Relaxed point defects in ZrNiP2 (P4/nmm)

Each is one defect in a periodic cell, named by the atoms that it adds and removes. Nearby atoms may have rearranged, and its site needn't be the most stable one. Unless it was free, the lattice is the bulk crystal's, which may come from another functional.

One interstitial He atom (HeNi4P8Zr4), relaxed in r2SCAN with the lattice free:
17
Lattice="-3.643 -3.643 0.0002 -7.2862 -3.6434 8.9952 14.5726 14.5726 -17.9907" pbc="T T T"
P 9.987 9.987 -16.765
Zr 11.808 11.808 -15.618
He 9.986 9.986 -14.475
Zr 6.343 6.343 -11.478
P 8.165 8.165 -10.391
Ni 4.542 6.344 -9.036
Ni 6.344 8.145 -9.037
P 2.701 2.701 -7.641
Zr 4.522 4.522 -6.624
P 1.052 2.7 -4.477
P 2.699 4.349 -4.477
Zr -0.942 -0.942 -2.336
P 0.879 0.879 -1.397
Ni -2.784 -0.943 -0.042
Ni -0.942 0.899 -0.041
P -6.581 -4.587 4.518
P -4.587 -2.591 4.519
